Relaxed surfaces of LiCsB2C14 (Pmma)

Miller indices refer to the conventional cell with roughly a = 10.1 Å, b = 9.9 Å, c = 4.4 Å. A slab's termination, or an adsorbate's site, needn't be the most stable one. Unless it was free, the lattice is the bulk crystal's, which may come from another functional.

A (010) slab (16 B, 112 C, 8 Cs and 8 Li atoms), relaxed in r2SCAN:
144
Lattice="8.7374 0 0 0 10.0813 0 0 0 36.1222" pbc="T T F"
Cs 4.525 2.52 8.432
Cs 8.581 7.561 8.432
C 1.461 0.02 11.2
C 5.829 0.016 11.208
C 3.643 1.205 11.23
C 5.078 1.248 11.234
C 8.013 1.206 11.18
C 0.709 1.251 11.174
C 1.383 2.52 11.174
B 2.884 2.52 11.226
C 5.758 2.52 11.232
B 7.261 2.52 11.176
C 0.709 3.79 11.174
C 3.643 3.836 11.23
C 5.078 3.793 11.234
C 8.013 3.835 11.18
C 1.461 5.021 11.2
C 5.829 5.025 11.208
C 2.907 5.06 11.2
C 7.277 5.057 11.208
C 0.726 6.246 11.23
C 5.093 6.246 11.18
C 3.66 6.292 11.174
C 8.028 6.288 11.234
B 1.484 7.561 11.226
C 2.985 7.561 11.174
B 5.845 7.561 11.176
C 7.349 7.561 11.232
C 3.66 8.83 11.174
C 8.028 8.834 11.234
C 0.726 8.876 11.23
C 5.093 8.875 11.18
C 2.907 10.062 11.2
C 7.277 10.065 11.208
Li 0.08 2.52 13.09
Li 4.438 2.52 13.131
Li 4.288 7.561 13.09
Li 8.668 7.561 13.131
C 1.461 0.018 15.05
C 0.709 1.25 15.038
C 5.078 1.25 15.045
C 8.013 1.206 15.045
C 1.386 2.52 15.033
C 5.755 2.52 15.039
B 7.259 2.52 15.046
C 0.709 3.791 15.038
C 5.078 3.791 15.045
C 8.013 3.835 15.045
C 1.461 5.023 15.05
C 2.907 5.059 15.05
C 5.093 6.247 15.045
C 3.659 6.29 15.038
C 8.028 6.29 15.045
C 2.983 7.561 15.033
B 5.847 7.561 15.046
C 7.351 7.561 15.039
C 3.659 8.831 15.038
C 8.028 8.832 15.045
C 5.093 8.875 15.045
C 2.907 10.063 15.05
C 5.83 0.018 15.05
C 3.644 1.206 15.052
B 2.89 2.52 15.053
C 3.644 3.835 15.052
C 5.83 5.023 15.05
C 7.276 5.058 15.05
C 0.724 6.247 15.052
B 1.479 7.561 15.053
C 0.724 8.875 15.052
C 7.276 10.063 15.05
Cs 0.368 2.52 18.057
Cs 4.736 2.52 18.066
Cs 4.001 7.561 18.057
Cs 8.37 7.561 18.066
C 1.461 0.018 21.072
C 5.83 0.018 21.072
C 0.71 1.25 21.078
C 3.644 1.206 21.077
C 5.078 1.25 21.084
C 8.013 1.206 21.07
C 1.386 2.52 21.083
B 2.89 2.52 21.076
C 5.755 2.52 21.09
B 7.258 2.52 21.069
C 0.71 3.791 21.078
C 3.644 3.835 21.077
C 5.078 3.791 21.084
C 8.013 3.835 21.07
C 1.461 5.023 21.072
C 5.83 5.023 21.072
C 2.907 5.058 21.072
C 7.276 5.059 21.072
C 0.724 6.247 21.077
C 5.093 6.247 21.07
C 3.659 6.29 21.078
C 8.028 6.29 21.084
B 1.478 7.561 21.076
C 2.982 7.561 21.083
B 5.848 7.561 21.069
C 7.351 7.561 21.09
C 3.659 8.832 21.078
C 8.028 8.831 21.084
C 0.724 8.875 21.077
C 5.093 8.875 21.07
C 2.907 10.063 21.072
C 7.276 10.063 21.072
Li 0.069 2.52 22.991
Li 4.449 2.52 23.032
Li 4.3 7.561 22.991
Li 8.657 7.561 23.032
C 1.461 0.016 24.915
C 5.83 0.02 24.922
C 0.71 1.248 24.888
C 3.645 1.206 24.942
C 8.011 1.205 24.892
C 5.077 1.251 24.948
C 1.389 2.52 24.89
B 2.892 2.52 24.946
C 5.752 2.52 24.948
B 7.253 2.52 24.896
C 0.71 3.793 24.888
C 3.645 3.835 24.942
C 5.077 3.79 24.948
C 8.011 3.836 24.892
C 1.461 5.025 24.915
C 5.83 5.021 24.922
C 2.908 5.057 24.915
C 7.276 5.06 24.922
C 0.724 6.246 24.942
C 5.095 6.246 24.892
C 3.659 6.288 24.888
C 8.029 6.292 24.948
B 1.476 7.561 24.946
C 2.98 7.561 24.89
B 5.853 7.561 24.896
C 7.354 7.561 24.948
C 3.659 8.834 24.888
C 8.029 8.83 24.948
C 0.724 8.875 24.942
C 5.095 8.876 24.892
C 2.908 10.065 24.915
C 7.276 10.062 24.922
Cs 0.156 2.52 27.69
Cs 4.213 7.561 27.69

A (111) slab (12 B, 84 C, 6 Cs and 6 Li atoms), relaxed in r2SCAN with the first 40 atoms held:
108
Lattice="10.7946 0 0 1.7681 10.844 0 0 0 27.3765" pbc="T T F"
C 9.628 5.448 11.716
C 3.231 6.795 11.759
C 9.331 4.049 11.904
C 2.935 5.395 11.947
C 8.744 1.164 12.168
C 2.307 2.525 12.299
C 10.213 10.622 12.344
C 2.038 1.116 12.408
B 9.632 7.814 12.635
Li 10.82 2.365 12.706
C 3.231 9.157 12.695
C 9.33 6.338 12.794
C 2.953 7.749 12.8
C 8.744 3.607 13.136
Cs 6.126 7.635 13.087
C 2.35 4.875 13.163
B 8.435 2.132 13.292
C 2.038 3.478 13.345
C 1.465 0.591 13.615
C 9.628 10.168 13.586
C 9.33 8.781 13.762
C 2.935 10.048 13.79
C 8.757 5.894 14.032
B 2.359 7.24 14.085
C 8.445 4.497 14.214
C 2.051 5.765 14.24
Cs 4.669 1.737 14.29
C 7.842 1.623 14.577
C 1.465 3.034 14.583
C 7.563 0.215 14.682
B 1.163 1.558 14.741
Li 10.769 7.008 14.671
C 8.757 8.257 14.968
C 2.35 9.595 15.033
C 8.488 6.847 15.077
C 2.051 8.208 15.208
C 7.86 3.977 15.43
C 1.463 5.323 15.473
C 7.563 2.577 15.618
C 1.167 3.924 15.661
Cs 8.054 6.94 7.73
Li 1.661 4.512 8.161
C 10.658 2.566 8.547
C 11.234 6.151 8.453
C 4.888 7.371 8.468
C 3.95 3.983 8.626
C 10.29 1.415 8.842
C 4.88 8.701 8.846
C 3.629 2.775 8.863
C 11.121 7.505 9.017
B 11.248 8.939 9.121
C 10.615 5.264 9.398
C 4.217 6.517 9.425
C 4.781 9.917 9.371
B 10.359 3.727 9.527
C 3.854 5.072 9.558
C 3.204 1.859 9.808
C 9.683 0.716 9.886
C 2.921 0.438 10.048
C 11.111 10.17 10.007
Cs 6.503 2.999 10.258
C 10.443 7.387 10.364
B 4.102 8.78 10.434
C 10.174 5.999 10.546
C 3.807 7.299 10.566
C 9.676 3.111 10.826
C 3.259 4.528 10.821
C 9.375 1.677 10.965
B 2.925 2.999 10.973
Li 1.719 8.345 11.076
C 10.494 9.719 11.245
C 2.335 0.211 11.344
C 10.193 8.341 11.364
C 3.782 9.698 11.542
C 8.78 10.518 15.835
C 0.602 1.031 16.012
C 8.46 9.161 16.032
C 2.068 10.497 16.131
Li 9.076 1.027 16.301
B 7.87 6.373 16.404
C 1.42 7.695 16.411
C 7.536 4.844 16.555
C 1.119 6.261 16.551
C 6.988 2.073 16.811
C 0.621 3.374 16.831
B 6.693 0.592 16.943
C 0.352 1.985 17.012
Cs 4.292 6.374 17.119
C 7.873 8.934 17.329
C 12.246 10.046 17.369
C 11.906 8.656 17.49
C 7.59 7.513 17.569
C 6.94 4.3 17.819
B 11.23 5.645 17.849
C 6.577 2.855 17.951
C 10.974 4.108 17.979
C 7.782 10.299 18.006
B 10.341 0.434 18.256
C 10.469 1.867 18.359
C 5.914 0.671 18.53
C 7.166 6.597 18.513
C 11.299 7.957 18.535
C 6.845 5.389 18.75
C 10.931 6.806 18.83
C 5.907 2.001 18.908
C 10.355 3.221 18.923
Li 9.133 4.86 19.216
Cs 2.74 2.432 19.647

A (211) slab (16 B, 112 C, 8 Cs and 8 Li atoms), relaxed in r2SCAN with the first 52 atoms held:
144
Lattice="10.7946 0 0 3.5361 12.8635 0 0 0 28.8359" pbc="T T F"
C 3.806 3.383 12.162
B 5.896 11.244 12.404
C 4.075 4.764 12.464
C 11.099 6.337 12.526
C 12.866 12.813 12.54
C 11.396 7.731 12.75
C 9.628 1.327 12.772
Li 1.794 4.493 12.807
C 2.935 1.154 12.933
Li 3.51 10.852 12.898
C 4.703 7.614 12.955
C 3.233 2.532 13.165
C 4.999 9.008 13.179
C 12.024 10.581 13.241
B 10.203 4.101 13.301
C 12.293 11.962 13.543
C 10.512 5.558 13.578
C 3.806 5.374 13.74
C 5.587 11.846 13.759
C 2.35 0.361 13.992
C 4.118 6.764 13.969
C 11.098 8.272 14.038
C 9.331 1.864 14.078
Cs 6.437 3.434 14.142
B 11.4 9.731 14.313
C 9.61 3.243 14.384
B 2.931 3.133 14.523
C 4.721 9.621 14.452
Cs 7.894 9.429 14.694
C 3.233 4.592 14.797
C 4.999 11 14.758
C 11.981 12.503 14.844
C 10.213 6.099 14.867
C 8.744 1.017 15.077
C 10.525 7.489 15.096
C 2.038 0.902 15.293
C 3.819 7.305 15.258
B 4.128 8.763 15.535
C 2.307 2.283 15.595
C 9.331 3.855 15.656
C 11.098 10.331 15.671
Li 10.82 2.011 15.938
C 9.628 5.25 15.88
C 11.396 11.71 15.903
Li 12.537 8.371 16.029
C 2.935 5.132 16.086
C 4.703 11.536 16.064
C 1.465 0.051 16.296
C 3.231 6.527 16.31
B 8.435 1.62 16.432
C 10.256 8.099 16.371
C 10.525 9.481 16.674
Cs 8.619 1.873 7.773
C 5.121 1.737 8.297
Li 3.404 7.168 8.532
B 6.434 8.291 8.54
C 7.009 9.576 8.602
C 5.152 2.899 8.746
C 1.81 5.818 8.845
C 3.154 11.078 8.893
C 1.363 4.666 8.981
C 5.513 5.855 9.015
C 3.395 12.297 9.033
Li 1.804 0.692 9.061
Cs 10.138 10.326 9.08
B 4.379 0.775 9.225
C 7.481 12.239 9.22
C 5.771 7.217 9.289
C 11.316 2.338 9.443
C 13.18 8.712 9.477
C 11.52 3.683 9.736
C 13.374 10.074 9.708
C 4.815 3.65 9.876
C 6.58 10.056 9.866
C 5.036 5.034 10.05
C 6.862 11.45 10.143
C 10.326 0.222 10.179
B 12.156 6.529 10.208
C 10.624 1.58 10.439
C 12.457 8.003 10.476
C 3.923 1.425 10.628
C 5.545 7.869 10.618
Cs 8.287 5.994 10.803
C 4.186 2.815 10.877
C 5.897 9.225 10.862
C 11.132 4.313 11.004
C 12.949 10.726 10.95
B 13.184 12.199 11.201
C 11.429 5.698 11.262
B 4.676 5.634 11.392
C 6.549 12.11 11.374
C 3.29 0.606 11.629
C 10.235 2.117 11.725
C 4.982 7.085 11.667
C 12.035 8.56 11.739
C 10.512 3.486 11.967
C 12.322 9.954 11.975
C 5.587 9.782 12.132
C 8.744 3.082 16.704
C 2.009 2.91 16.861
C 3.819 9.377 16.869
C 2.295 4.303 17.097
C 4.096 10.746 17.111
C 9.349 5.778 17.169
C 11.041 12.257 17.207
B 9.655 7.23 17.443
C 7.782 0.753 17.462
B 1.147 0.665 17.635
C 2.902 7.166 17.574
C 3.198 8.551 17.832
C 1.381 2.138 17.886
C 8.433 3.638 17.974
Cs 6.043 6.869 18.033
C 10.145 10.049 17.959
C 8.786 4.994 18.218
C 10.408 11.438 18.207
C 1.873 4.861 18.36
C 3.707 11.284 18.397
B 2.175 6.335 18.628
C 7.469 1.413 18.693
C 4.004 12.641 18.657
C 9.294 7.829 18.786
C 7.751 2.808 18.97
C 9.516 9.214 18.96
C 0.957 2.79 19.127
C 2.81 9.181 19.1
C 1.151 4.152 19.359
C 3.014 10.526 19.393
C 8.56 5.646 19.547
C 6.849 0.624 19.616
B 9.951 12.088 19.611
C 10.936 0.566 19.803
Cs 4.192 2.538 19.756
C 8.818 7.009 19.821
Li 12.526 12.172 19.775
C 11.176 1.786 19.943
C 12.968 8.198 19.854
C 12.521 7.046 19.99
C 9.178 9.965 20.09
C 7.321 3.288 20.234
B 7.896 4.573 20.296
Li 10.927 5.695 20.304
C 9.21 11.127 20.538
Cs 5.712 10.991 21.062

A (110) slab (8 B, 56 C, 4 Cs and 4 Li atoms), relaxed in r2SCAN with the first 44 atoms held:
72
Lattice="4.3687 0 0 0 14.1092 0 0 0 33.104" pbc="T T F"
C 0.724 4.996 12.496
C 3.659 4.971 12.532
C 1.387 10.34 12.626
B 2.89 10.351 12.638
B 1.478 4.055 13.413
C 2.982 4.067 13.425
C 0.71 9.436 13.519
C 3.644 9.41 13.555
C 0.724 3.119 14.334
C 3.659 3.155 14.31
C 2.907 8.536 14.412
C 1.461 8.561 14.387
Li 4.305 5.402 14.789
Cs 0.385 12.457 14.789
C 1.461 2.244 15.191
C 2.907 2.269 15.166
C 0.724 7.686 15.243
C 3.659 7.65 15.268
C 3.644 1.395 16.023
C 0.71 1.369 16.059
B 1.478 6.75 16.165
C 2.982 6.738 16.153
B 2.89 0.453 16.939
C 1.387 0.465 16.951
C 3.659 5.834 17.046
C 0.724 5.809 17.081
C 0.71 13.663 17.836
C 1.461 4.934 17.938
C 2.907 4.96 17.913
C 3.644 13.626 17.861
Li 0.064 1.801 18.315
Cs 3.984 8.855 18.315
C 1.461 12.777 18.692
C 2.907 12.751 18.717
C 0.71 4.048 18.794
C 3.644 4.084 18.77
C 0.724 11.902 19.549
C 3.659 11.877 19.585
C 1.387 3.137 19.679
B 2.89 3.148 19.691
B 1.478 10.961 20.466
C 2.982 10.973 20.478
C 0.71 2.232 20.572
C 3.644 2.207 20.608
C 0.739 1.223 8.478
C 3.972 0.741 8.707
B 1.496 0.065 9.298
C 3.005 14.094 9.327
Cs 2.647 3.403 9.824
C 0.741 13.127 10.159
C 3.677 13.125 10.151
C 2.92 12.211 10.946
C 1.466 12.199 10.952
C 3.652 11.306 11.746
C 1.579 5.887 11.829
C 2.868 5.958 11.799
C 0.712 11.266 11.762
Li 4.266 7.649 12.068
Li 0.103 13.664 21.036
C 1.5 1.245 21.305
C 2.79 1.316 21.275
C 3.657 10.047 21.342
C 0.717 10.007 21.358
C 1.449 9.102 22.158
C 2.903 9.113 22.153
C 3.628 8.185 22.945
C 0.692 8.187 22.953
Cs 1.722 3.801 23.28
B 2.873 7.138 23.806
C 1.364 7.219 23.777
C 0.397 6.462 24.397
C 3.63 5.98 24.626

A (221) slab (16 B, 112 C, 8 Cs and 8 Li atoms), relaxed in r2SCAN with the first 57 atoms held:
144
Lattice="13.1826 0 0 5.7911 12.0182 0 0 0 27.3757" pbc="T T F"
C 12.22 4.16 11.648
B 3.358 2.597 11.722
C 6.302 8.65 11.655
C 15.119 10.214 11.658
C 12.712 5.503 11.842
C 6.754 9.99 11.925
C 15.607 11.542 11.862
C 3.855 4.008 11.962
Cs 6.846 2.271 12.225
B 10.761 2.206 12.325
C 13.73 8.247 12.276
C 1.904 0.647 12.394
Li 13.225 2.14 12.427
C 4.815 6.623 12.365
Li 16.036 8.097 12.507
C 14.174 9.59 12.54
C 11.263 3.615 12.568
B 5.318 8.031 12.609
C 2.349 1.99 12.657
Cs 9.232 7.966 12.709
C 9.324 0.248 13.009
C 12.223 6.229 12.972
C 3.367 4.735 13.091
C 6.262 10.714 13.072
B 12.72 7.64 13.211
C 0.959 0.023 13.275
C 9.776 1.587 13.278
C 3.859 6.077 13.286
C 10.774 4.341 13.698
C 13.67 10.32 13.678
C 1.904 2.778 13.777
C 4.815 8.827 13.796
C 11.278 5.678 13.901
C 14.159 11.648 13.882
C 2.408 4.115 13.98
C 5.304 10.154 14
C 9.324 2.379 14.392
C 3.406 6.869 14.399
C 12.223 8.433 14.402
B 0.462 0.817 14.466
C 9.816 3.722 14.586
C 12.712 9.761 14.606
C 14.142 2.227 14.706
C 17.041 8.209 14.669
Cs 3.951 0.49 14.969
C 10.834 6.466 15.02
B 7.865 0.426 15.069
C 15.102 4.842 15.109
C 17.982 10.884 15.138
Li 10.329 0.359 15.171
C 8.368 1.834 15.312
Li 13.14 6.316 15.251
C 11.278 7.809 15.284
C 12.636 0.21 15.401
B 15.605 6.25 15.353
Cs 6.336 6.186 15.453
C 9.328 4.448 15.716
Li 15.146 4.727 7.52
Li 17.408 10.35 7.553
C 13.838 3.246 8.118
C 13.266 2.143 8.256
Cs 10.276 3.857 8.341
C 7.936 6.271 8.438
C 16.159 8.915 8.51
C 14.969 6.342 8.692
C 17.795 11.988 8.704
Cs 12.699 9.463 8.772
C 5.263 0.25 8.861
C 5.485 1.484 8.862
C 8.174 7.432 8.852
C 12.468 1.275 9.004
C 15.525 7.575 9.126
B 6.134 4.504 9.209
C 6.881 5.723 9.235
B 13.596 4.117 9.449
C 9.689 10.181 9.36
C 16.544 9.887 9.487
C 10.044 11.484 9.512
C 14.133 5.576 9.666
C 7.832 8.387 9.747
C 16.97 11.337 9.661
C 4.838 2.375 9.752
C 5.175 3.738 9.915
B 8.421 9.741 10.013
C 12.154 2.041 10.231
C 6.292 6.495 10.357
C 15.206 7.972 10.424
C 3.555 0.377 10.497
C 12.663 3.397 10.478
C 3.911 1.736 10.607
C 6.766 7.843 10.573
B 15.709 9.369 10.611
C 10.753 0.055 10.872
C 13.662 6.136 10.916
C 4.761 4.581 11.029
C 11.241 1.389 11.114
C 7.78 10.576 11.111
C 5.29 5.898 11.227
C 14.198 7.432 11.217
C 8.283 11.882 11.327
C 13.657 2.954 15.84
C 16.557 8.941 15.826
C 12.201 10.482 15.766
C 14.186 4.271 16.035
B 9.823 5.852 15.977
C 17.037 10.265 16.029
C 12.686 11.807 16.002
C 7.889 2.568 16.418
C 10.708 8.586 16.399
C 12.172 1.021 16.486
C 8.363 3.899 16.614
C 15.164 7.052 16.561
C 11.185 9.939 16.632
C 12.664 2.362 16.711
C 15.624 8.379 16.767
C 6.441 0.617 17.049
C 9.203 6.631 17.139
C 6.925 1.95 17.244
C 13.804 5.093 17.177
C 9.664 7.995 17.245
B 16.457 11.06 17.194
C 11.155 0.456 17.36
C 14.268 6.4 17.446
C 7.801 4.703 17.731
B 10.608 10.897 17.798
C 12.089 3.12 17.856
B 12.812 4.349 17.862
C 15.101 9.219 17.916
C 5.402 0.315 18
C 8.139 6.096 17.972
Li 9.933 4.505 18.075
C 9.234 8.982 18.141
C 15.379 10.558 18.113
C 10.799 1.41 18.26
C 6.11 2.498 18.388
B 6.789 3.765 18.358
Li 13.612 11.6 18.433
C 9.412 10.168 18.487
C 11 2.594 18.639
C 13.852 7.186 18.551
C 14.248 8.357 18.628
Cs 5.767 8.656 18.669
C 5.15 1.499 18.806
Cs 2.194 1.18 19.154

A (230) slab (16 B, 112 C, 8 Cs and 8 Li atoms), relaxed in r2SCAN with the first 54 atoms held:
144
Lattice="4.3687 0 0 0 36.117 0 0 0 27.4012" pbc="T T F"
C 3.644 4.261 11.837
C 0.724 22.32 11.837
C 0.71 4.221 11.854
C 3.659 22.279 11.854
C 1.387 14.904 12.102
B 2.89 14.895 12.088
B 1.478 32.954 12.088
C 2.982 32.963 12.102
Cs 3.984 9.029 12.323
Cs 0.385 27.088 12.323
C 1.387 3.154 12.544
C 2.982 21.213 12.544
B 2.89 3.163 12.558
B 1.478 21.222 12.558
C 0.71 13.838 12.792
C 3.644 13.797 12.809
C 0.724 31.856 12.809
C 3.659 31.896 12.792
C 0.71 2.093 13.243
C 3.659 20.152 13.243
C 3.644 2.061 13.273
C 0.724 20.12 13.273
C 1.461 12.802 13.458
C 2.907 12.772 13.478
C 1.461 30.83 13.478
C 2.907 30.86 13.458
Li 0.064 15.948 13.701
Li 4.305 34.007 13.701
C 2.907 1.036 13.943
C 1.461 1.066 13.923
C 1.461 19.094 13.943
C 2.907 19.124 13.923
C 0.724 11.777 14.128
C 3.644 29.835 14.128
C 3.659 11.745 14.158
C 0.71 29.803 14.158
C 0.724 0.04 14.592
C 3.659 0 14.609
C 0.71 18.058 14.609
C 3.644 18.099 14.592
B 1.478 10.674 14.843
B 2.89 28.733 14.843
C 2.982 10.683 14.857
C 1.387 28.742 14.857
Cs 0.385 4.808 15.078
Cs 3.984 22.867 15.078
C 1.387 16.992 15.299
B 2.89 17.001 15.313
B 1.478 35.059 15.313
C 2.982 35.05 15.299
C 3.659 9.617 15.547
C 0.71 27.675 15.547
C 0.724 9.576 15.564
C 3.644 27.635 15.564
C 0.706 20.271 8.565
C 3.898 19.879 8.691
C 3.658 2.464 8.791
C 0.431 1.935 8.898
C 1.614 9.604 9.038
C 2.873 9.751 9.027
C 2.716 27.55 9.001
C 1.479 27.805 8.975
Li 2.678 4.285 9.193
B 1.492 19.107 9.241
C 0.7 8.611 9.311
C 3.683 8.585 9.311
C 2.982 19.031 9.267
C 0.696 26.632 9.321
C 3.676 26.67 9.336
C 1.383 1.07 9.374
B 2.891 1.136 9.362
Cs 0.399 12.898 9.699
B 1.49 7.392 9.808
C 2.989 7.411 9.799
Cs 3.937 30.685 9.834
C 1.377 25.482 9.851
B 2.869 25.461 9.873
C 0.732 17.995 10.003
C 3.667 17.99 9.989
C 0.707 36.086 10.04
C 3.639 36.098 10.046
C 0.725 6.252 10.449
C 3.665 6.302 10.426
C 3.649 24.333 10.515
C 0.703 24.374 10.482
C 1.463 16.981 10.692
C 2.91 16.99 10.681
C 1.463 35.064 10.694
C 2.904 35.055 10.707
Li 4.308 20.214 10.834
Li 0.067 1.988 11.09
C 1.461 5.24 11.148
C 2.912 5.282 11.141
C 1.454 23.342 11.157
C 2.909 23.31 11.179
C 0.71 15.954 11.381
C 3.646 15.982 11.359
C 0.721 34.042 11.357
C 3.658 34.016 11.379
C 0.711 15.939 16.022
C 3.647 15.913 16.044
C 0.722 33.972 16.042
C 3.659 34 16.02
C 1.46 26.644 16.222
C 2.915 26.613 16.245
C 1.457 8.555 16.26
C 2.908 8.597 16.253
Li 4.302 11.849 16.311
Li 0.061 29.741 16.567
C 1.465 14.899 16.694
C 2.906 14.89 16.707
C 1.459 32.965 16.72
C 2.905 32.973 16.709
C 0.72 25.622 16.886
C 3.666 25.581 16.919
C 0.704 7.535 16.975
C 3.644 7.585 16.952
C 0.73 13.856 17.355
C 3.662 13.869 17.362
C 0.702 31.965 17.413
C 3.637 31.96 17.398
B 1.499 24.494 17.528
C 2.992 24.473 17.55
C 1.379 6.426 17.602
B 2.879 6.446 17.593
Cs 0.432 19.27 17.567
Cs 3.969 0.94 17.702
B 1.478 12.702 18.039
C 2.986 12.767 18.027
C 3.669 5.227 18.09
C 0.686 5.253 18.09
C 0.693 23.285 18.065
C 3.673 23.322 18.08
C 1.387 30.924 18.134
Li 1.691 9.552 18.208
B 2.877 30.848 18.16
C 1.496 4.087 18.374
C 2.754 4.233 18.363
C 2.89 22.149 18.426
C 1.653 22.404 18.401
C 3.938 11.902 18.503
C 0.711 11.374 18.61
C 0.47 30.075 18.71
C 3.663 29.684 18.837

A (110) slab (16 B, 112 C, 8 Cs and 8 Li atoms), relaxed in r2SCAN with the first 52 atoms held:
144
Lattice="8.7374 0 0 0 14.1092 0 0 0 30.4861" pbc="T T F"
C 0.71 8.275 12.986
C 3.644 8.301 12.95
C 5.079 8.275 12.986
C 8.013 8.301 12.95
C 2.982 13.644 13.081
C 7.351 13.644 13.081
B 1.478 13.656 13.093
B 5.847 13.656 13.093
C 1.387 7.371 13.879
B 2.89 7.359 13.867
C 5.755 7.371 13.879
B 7.259 7.359 13.867
C 0.724 12.715 14.009
C 3.659 12.74 13.973
C 5.093 12.715 14.009
C 8.027 12.74 13.973
C 3.644 6.423 14.789
C 8.013 6.423 14.789
C 0.71 6.46 14.764
C 5.079 6.46 14.764
C 2.907 11.866 14.841
C 7.276 11.866 14.841
C 1.461 11.84 14.866
C 5.83 11.84 14.866
Cs 3.984 1.652 15.243
Cs 8.353 1.652 15.243
Li 0.064 8.707 15.243
Li 4.432 8.707 15.243
C 2.907 5.548 15.645
C 7.276 5.548 15.645
C 1.461 5.574 15.62
C 5.83 5.574 15.62
C 0.71 10.954 15.722
C 3.644 10.99 15.697
C 5.079 10.954 15.722
C 8.013 10.99 15.697
C 0.724 4.699 16.477
C 3.659 4.674 16.513
C 5.093 4.699 16.477
C 8.027 4.674 16.513
C 1.387 10.043 16.607
C 5.755 10.043 16.607
B 2.89 10.054 16.619
B 7.259 10.054 16.619
B 1.478 3.758 17.393
C 2.982 3.769 17.405
B 5.847 3.758 17.393
C 7.351 3.769 17.405
C 0.71 9.138 17.5
C 3.644 9.113 17.536
C 5.079 9.138 17.5
C 8.013 9.113 17.536
C 3.678 4.179 8.609
Cs 7.735 8.009 8.671
C 4.858 3.854 8.844
C 7.166 12.722 8.775
C 5.93 12.805 8.8
C 2.897 12.92 8.777
C 8.025 4.523 8.873
C 1.666 12.675 8.891
Li 4.265 0.446 8.975
C 0.398 3.943 9.015
B 2.858 3.179 9.49
C 3.67 11.923 9.513
C 5.06 11.93 9.485
C 8.049 11.909 9.49
C 0.701 11.952 9.489
C 1.356 3.122 9.573
C 5.792 3.139 9.563
B 7.29 3.276 9.625
B 5.847 10.942 10.338
C 2.988 10.966 10.347
C 7.347 10.964 10.345
C 3.636 2.204 10.427
C 5.087 2.211 10.432
B 1.496 10.947 10.356
C 0.707 2.193 10.453
C 8.012 2.235 10.498
C 0.72 10.002 11.245
C 3.661 10.033 11.209
C 5.089 9.995 11.24
C 8.029 10.045 11.221
C 1.464 1.33 11.301
C 2.908 1.325 11.309
C 7.275 1.344 11.333
C 5.831 1.353 11.314
Cs 4.753 5.345 11.627
Li 4.299 12.24 11.772
Li 8.655 12.298 11.755
Cs 0.52 4.952 12.049
C 1.464 9.139 12.11
C 5.83 9.135 12.107
C 2.908 9.162 12.082
C 7.275 9.164 12.084
C 3.661 0.442 12.183
C 8.029 0.443 12.188
C 0.723 0.471 12.167
C 5.092 0.479 12.168
C 0.723 2.826 18.318
C 5.091 2.834 18.319
C 3.66 2.861 18.298
C 8.029 2.863 18.303
C 2.906 8.25 18.402
C 1.461 8.279 18.379
C 5.833 8.275 18.377
C 7.277 8.251 18.404
Cs 4.888 12.462 18.437
Li 4.286 5.116 18.731
Li 8.668 5.174 18.714
Cs 0.385 12.069 18.859
C 1.462 1.951 19.172
C 2.906 1.961 19.153
C 5.833 1.974 19.185
C 7.277 1.98 19.177
C 0.721 7.418 19.246
C 5.088 7.411 19.241
C 3.66 7.369 19.265
C 8.03 7.381 19.277
C 3.643 1.069 19.989
C 5.076 1.112 20.033
C 0.718 1.093 20.054
C 8.005 1.101 20.06
C 7.357 6.448 20.139
B 1.478 6.471 20.148
C 2.978 6.45 20.141
B 5.864 6.466 20.13
B 2.921 0.028 20.861
C 1.423 0.165 20.924
C 5.725 0.182 20.913
B 7.227 0.126 20.996
C 0.691 5.484 21.001
C 3.681 5.504 20.996
C 5.07 5.462 20.997
C 8.038 5.491 20.973
Li 8.633 2.859 21.511
C 4.767 13.471 21.471
C 6.034 4.739 21.595
C 3.656 12.891 21.613
C 0.489 13.56 21.642
C 7.266 4.494 21.709
C 1.561 4.609 21.686
C 2.797 4.692 21.711
Cs 3.367 9.405 21.815
C 8.047 13.234 21.877
